Relaxed crystal structures

GeSeS (R-3m), relaxed in r2SCAN+rVV10:
{"group": "R-3m", "cell": {"a": 3.5, "c": 36.766}, "sites": [["Ge", "3a", 0, 0, 0], ["Ge", "3b", 0, 0, 0.5], ["Se", "6c", 0, 0, 0.1254], ["S", "6c", 0, 0, 0.3703]]}

GeSeS (I41/acd), relaxed in r2SCAN+rVV10:
{"group": "I4_1/acd", "origin": 2, "cell": {"a": 11.115, "c": 19.874}, "sites": [["Ge", "32g", 0.0962, 0.1229, 0.3107], ["S", "16d", 0, 0.25, 0.2417], ["S", "16e", 0.2114, 0, 0.25], ["Se", "32g", 0.249, 0.2196, 0.3736]]}

GeSeS (Cc), relaxed in r2SCAN+rVV10:
{"group": "Cc", "cell": {"a": 8.025, "b": 8.073, "c": 6.072, "beta": 129.73}, "sites": [["Ge", "4a", 0.995, 0.8795, 0], ["S", "4a", 0.8788, 0.8845, 0.2497], ["Se", "4a", 0.3718, 0.8745, 0.2506]]}

GeSeS (Cc), relaxed in r2SCAN+rVV10:
{"group": "Cc", "cell": {"a": 7.017, "b": 23.125, "c": 7.08, "beta": 121.38}, "sites": [["Ge", "4a", 0, 0.8783, 0], ["Ge", "4a", 0.1392, 0.0135, 0.2504], ["Ge", "4a", 0.893, 0.7379, 0.7507], ["S", "4a", 0.8544, 0.9509, 0.0941], ["Se", "4a", 0.7376, 0.8024, 0.8962], ["Se", "4a", 0.3377, 0.857, 0.3324], ["S", "4a", -0.0065, 0.8983, 0.6873], ["Se", "4a", 0.391, 0.0066, 0.1255], ["S", "4a", 0.259, 0.7495, 0.8902]]}

GeSeS (C2/m), relaxed in r2SCAN+rVV10:
{"group": "I2/m", "cell": {"a": 6.222, "b": 6, "c": 8.852, "beta": 91.51}, "sites": [["Ge", "4g", 0, 0.2457, 0], ["S", "4i", 0.1987, 0, 0.1322], ["Se", "4i", 0.2814, 0, 0.6303]]}

GeSeS (P-4), relaxed in r2SCAN+rVV10:
{"group": "P-4", "cell": {"a": 5.658, "c": 56.377}, "sites": [["Ge", "1a", 0, 0, 0], ["Ge", "2g", 0, 0.5, 0.0394], ["Ge", "2f", 0.5, 0.5, 0.0787], ["Ge", "2g", 0, 0.5, 0.8819], ["Ge", "2e", 0, 0, 0.1575], ["Ge", "2g", 0, 0.5, 0.1968], ["Ge", "2f", 0.5, 0.5, 0.2367], ["Ge", "2g", 0, 0.5, 0.7198], ["Ge", "2e", 0, 0, 0.3242], ["Ge", "2g", 0, 0.5, 0.3681], ["Ge", "2f", 0.5, 0.5, 0.4121], ["Ge", "2g", 0, 0.5, 0.544], ["Ge", "1b", 0, 0, 0.5], ["S", "4h", 0.2319, 0.25, 0.0197], ["S", "4h", 0.75, 0.2681, 0.059], ["S", "4h", 0.7319, 0.75, 0.0984], ["S", "4h", 0.25, 0.7681, 0.1378], ["S", "4h", 0.2319, 0.2496, 0.1772], ["S", "4h", 0.7486, 0.2684, 0.2165], ["Se", "4h", 0.7543, 0.7518, 0.2582], ["Se", "4h", 0.2503, 0.7455, 0.3022], ["Se", "4h", 0.2544, 0.2499, 0.3461], ["Se", "4h", 0.75, 0.2456, 0.3901], ["Se", "4h", 0.7544, 0.75, 0.4341], ["Se", "4h", 0.25, 0.7456, 0.478]]}

GeSeS (P-1), relaxed in r2SCAN+rVV10:
{"group": "P-1", "cell": {"a": 6.742, "b": 7.14, "c": 15.464, "alpha": 82.81, "beta": 78.48, "gamma": 61.66}, "sites": [["Ge", "2i", 0.0146, 0.3455, 0.4412], ["Ge", "2i", 0.1476, 0.9926, 0.9104], ["Ge", "2i", 0.216, 0.7027, 0.7348], ["Ge", "2i", 0.3256, 0.2556, 0.2275], ["Se", "2i", 0.1233, 0.7118, 0.0042], ["Se", "2i", 0.2947, 0.7071, 0.5788], ["Se", "2i", 0.3588, 0.0751, 0.3666], ["Se", "2i", 0.4963, 0.002, 0.1165], ["S", "2i", 0.0269, 0.3227, 0.5853], ["S", "2i", 0.0211, 0.0316, 0.7821], ["S", "2i", 0.0336, 0.5098, 0.7849], ["S", "2i", 0.4723, 0.4838, 0.2041]]}

GeSeS (P-1), relaxed in r2SCAN+rVV10:
{"group": "P-1", "cell": {"a": 7.05, "b": 7.313, "c": 15.546, "alpha": 85.07, "beta": 77.34, "gamma": 60.68}, "sites": [["Ge", "2i", 0.027, 0.3463, 0.4325], ["Ge", "2i", 0.1426, 0.9851, 0.9093], ["Ge", "2i", 0.1994, 0.6923, 0.7338], ["Ge", "2i", 0.3438, 0.2683, 0.2249], ["Se", "2i", 0.1187, 0.7163, 0], ["S", "2i", 0.2504, 0.7025, 0.5874], ["S", "2i", 0.3504, 0.1056, 0.3523], ["S", "2i", 0.5291, 0.0221, 0.1181], ["Se", "2i", 0.044, 0.3013, 0.5832], ["S", "2i", 0.0214, 0.0205, 0.784], ["Se", "2i", 0.0197, 0.4963, 0.7939], ["Se", "2i", 0.474, 0.5142, 0.2127]]}

GeSeS (P21/c), relaxed in r2SCAN+rVV10:
{"group": "P2_1/c", "cell": {"a": 6.743, "b": 16.763, "c": 11.526, "beta": 91.23}, "sites": [["Ge", "4e", 0.3449, 0.154, 0.2231], ["Ge", "4e", 0.1791, 0.1466, 0.7779], ["Ge", "4e", 0.8419, -0.0045, 0.7021], ["Ge", "4e", 0.6803, 0.3133, 0.2763], ["Se", "4e", 0.6901, 0.1788, 0.2156], ["S", "4e", 0.2796, 0.0409, 0.1262], ["S", "4e", 0.2275, 0.1164, 0.3952], ["Se", "4e", 0.1612, 0.2574, 0.1297], ["S", "4e", 0.433, 0.3322, 0.3995], ["S", "4e", 0.9264, 0.3453, 0.3994], ["Se", "4e", 0.6692, 0.3966, 0.1114], ["Se", "4e", 0.1879, 0.4823, 0.1943]]}
